Relaxed point defects in TaCu3Te4 (P-43m)

Each is one defect in a periodic cell, named by the atoms that it adds and removes. Nearby atoms may have rearranged, and its site needn't be the most stable one. Unless it was free, the lattice is the bulk crystal's, which may come from another functional.

One Cu vacancy (Cu23Ta8Te32), relaxed in r2SCAN:
63
Lattice="11.9235 0 0 0 11.9235 0 11.9235 11.9235 11.9235" pbc="T T T"
Ta 5.982 0 0
Cu 8.943 0 0
Ta 11.904 0 0
Cu 11.909 2.969 0.019
Cu 2.981 5.962 0
Ta 5.971 5.962 0
Cu 8.943 5.962 0
Ta 11.915 5.962 0
Cu 5.976 8.955 0.019
Te 1.516 1.497 1.497
Te 7.505 1.539 1.539
Te 4.442 4.426 1.519
Te 10.391 4.441 1.537
Te 1.52 7.497 1.519
Te 7.494 7.482 1.537
Te 4.446 10.427 1.497
Te 10.38 10.385 1.539
Cu 5.957 5.959 2.98
Cu 11.928 5.965 2.98
Cu 5.976 11.905 2.969
Cu 11.909 11.942 2.969
Te 7.486 4.434 4.434
Te 13.454 4.431 4.431
Te 4.431 7.493 4.431
Te 10.399 7.489 4.434
Te 7.494 10.386 4.441
Te 13.444 10.405 4.426
Te 4.442 13.442 4.426
Te 10.391 13.461 4.441
Cu 8.943 5.962 5.962
Ta 11.93 5.962 5.962
Cu 14.904 5.962 5.962
Ta 17.878 5.962 5.962
Cu 11.928 8.943 5.959
Cu 17.88 8.943 5.965
Ta 5.971 11.924 5.962
Cu 8.943 11.924 5.962
Ta 11.915 11.924 5.962
Cu 14.904 11.924 5.962
Cu 11.928 14.904 5.965
Cu 17.88 14.904 5.959
Te 13.454 7.493 7.493
Te 19.41 7.489 7.489
Te 10.391 10.386 7.482
Te 16.365 10.405 7.497
Te 13.444 13.442 7.497
Te 7.494 13.461 7.482
Te 10.399 16.358 7.489
Te 16.355 16.354 7.493
Cu 11.928 17.882 8.943
Cu 17.88 17.888 8.943
Cu 11.909 11.905 8.955
Cu 17.9 11.942 8.955
Te 13.439 10.427 10.427
Te 19.429 10.385 10.385
Te 16.369 13.42 10.427
Te 22.304 13.462 10.385
Te 13.444 16.35 10.405
Te 19.418 16.365 10.386
Te 10.391 19.406 10.386
Te 16.365 19.421 10.405
Cu 17.9 14.892 11.905
Cu 11.909 20.878 11.905
